Relaxed structures: CdMn2Br6

One point defect at a time was put into a sheet of CdMn2Br6: Mn vacancy; Br vacancy; Cd vacancy. The perfect cell has 36 atoms. Its lattice was held, and the atoms relaxed.

A sheet of CdMn2Br6, spin-polarized, relaxed in PBEsol:
36
Lattice="13.3553 0 0 -6.6777 11.566 0 0 0 16.0962" pbc="T T F"
Br 2.306 0 6.532
Br 8.984 0 6.532
Br -1.153 1.997 6.532
Br 5.525 1.997 6.532
Br 2.186 3.786 6.532
Br 8.864 3.786 6.532
Br -1.033 5.783 6.532
Br 5.645 5.783 6.532
Br -4.492 7.78 6.532
Br 2.186 7.78 6.532
Br -1.153 9.569 6.532
Br 5.525 9.569 6.532
Cd 0 0 8.048
Cd 6.678 0 8.048
Mn 3.339 1.928 8.048
Mn 10.016 1.928 8.048
Mn 0 3.855 8.048
Mn 6.678 3.855 8.048
Cd -3.339 5.783 8.048
Cd 3.339 5.783 8.048
Mn 0 7.711 8.048
Mn 6.678 7.711 8.048
Mn -3.339 9.638 8.048
Mn 3.339 9.638 8.048
Br 4.372 0 9.565
Br 11.049 0 9.565
Br 1.153 1.997 9.565
Br 7.831 1.997 9.565
Br -2.186 3.786 9.565
Br 4.492 3.786 9.565
Br 1.033 5.783 9.565
Br 7.711 5.783 9.565
Br -2.186 7.78 9.565
Br 4.492 7.78 9.565
Br -5.525 9.569 9.565
Br 1.153 9.569 9.565

A neutral Mn vacancy in a sheet of CdMn2Br6, 36-atom cell, spin-polarized, relaxed in PBEsol:
35
Lattice="13.3553 0 0 -6.6777 11.566 0 0 0 16.0962" pbc="T T F"
Br 12.143 1.984 6.502
Br 5.663 5.841 6.502
Br 2.208 7.76 6.549
Br -1.112 9.524 6.502
Br 5.531 9.598 6.549
Br 2.277 11.557 6.549
Br 5.675 2.127 6.56
Br 8.789 3.795 6.6
Br 1.998 3.851 6.56
Br -1.003 5.714 6.6
Br -4.447 7.84 6.6
Br -4.334 11.371 6.56
Cd 0.098 0.057 8.048
Cd 6.579 0.057 8.048
Mn 10.016 1.863 8.048
Mn 0.044 3.83 8.048
Mn 6.634 3.83 8.048
Cd 3.339 5.669 8.048
Cd -3.339 5.783 8.048
Mn 0.056 7.743 8.048
Mn 6.621 7.743 8.048
Mn 3.339 9.638 8.048
Mn -3.339 9.689 8.048
Br 1.003 2.127 9.536
Br -2.112 3.795 9.496
Br 4.68 3.851 9.536
Br 7.681 5.714 9.496
Br -2.231 7.84 9.496
Br 4.47 7.76 9.547
Br 1.146 9.598 9.547
Br -2.344 11.371 9.536
Br 4.4 11.557 9.547
Br 7.89 1.984 9.594
Br 1.015 5.841 9.594
Br 7.79 9.524 9.594

A neutral Br vacancy in a sheet of CdMn2Br6, 36-atom cell, spin-polarized, relaxed in PBEsol:
35
Lattice="13.3553 0 0 -6.6777 11.566 0 0 0 16.0962" pbc="T T F"
Br 8.983 0 6.513
Br 2.225 3.753 6.524
Br 8.862 3.78 6.488
Br -1.035 5.766 6.5
Br 5.643 5.8 6.5
Br -4.453 7.813 6.524
Br 2.184 7.786 6.488
Br -1.115 1.937 6.571
Br 5.456 2.024 6.552
Br -1.222 9.542 6.552
Br 5.563 9.629 6.571
Cd 6.666 0 7.998
Mn 9.981 1.936 8.034
Mn 0.01 3.866 8.019
Mn 6.685 3.888 8.023
Cd 10.031 5.733 8.01
Cd 3.354 5.833 8.01
Mn 0.007 7.678 8.023
Mn 6.688 7.7 8.019
Mn 3.303 9.63 8.034
Mn 3.461 2.215 8.221
Mn -3.217 9.351 8.221
Cd 13.144 0 8.269
Br 4.242 0 9.377
Br 1.205 1.968 9.482
Br 7.78 2.008 9.525
Br 11.184 3.749 9.546
Br 1.079 5.764 9.531
Br 7.756 5.802 9.531
Br 4.507 7.817 9.546
Br -5.473 9.598 9.482
Br 1.103 9.558 9.525
Br 10.876 0 9.667
Br 4.567 3.951 9.68
Br -2.11 7.615 9.68

A neutral Cd vacancy in a sheet of CdMn2Br6, 36-atom cell, spin-polarized, relaxed in PBEsol:
35
Lattice="13.3553 0 0 -6.6777 11.566 0 0 0 16.0962" pbc="T T F"
Br 8.935 0 6.499
Br 2.21 3.828 6.499
Br -4.467 7.738 6.499
Br 2.414 0 6.611
Br 5.48 2.03 6.572
Br -1.207 2.091 6.611
Br 8.857 3.731 6.572
Br -0.982 5.761 6.572
Br 5.696 5.805 6.572
Br 2.18 7.835 6.572
Br -1.198 9.536 6.572
Br 5.47 9.475 6.611
Cd 6.678 0 8.048
Mn 3.269 1.888 8.048
Mn 10.086 1.888 8.048
Mn 0 3.775 8.048
Mn 6.678 3.855 8.048
Cd -3.339 5.783 8.048
Cd 3.339 5.783 8.048
Mn 0 7.711 8.048
Mn 6.678 7.791 8.048
Mn -3.408 9.679 8.048
Mn 3.408 9.679 8.048
Br 10.941 0 9.485
Br 7.875 2.03 9.525
Br 1.207 2.091 9.485
Br 4.498 3.731 9.525
Br 0.982 5.761 9.525
Br 7.66 5.805 9.525
Br -2.18 7.835 9.525
Br -5.47 9.475 9.485
Br 1.198 9.536 9.525
Br 4.421 0 9.597
Br -2.21 3.828 9.597
Br 4.467 7.738 9.597
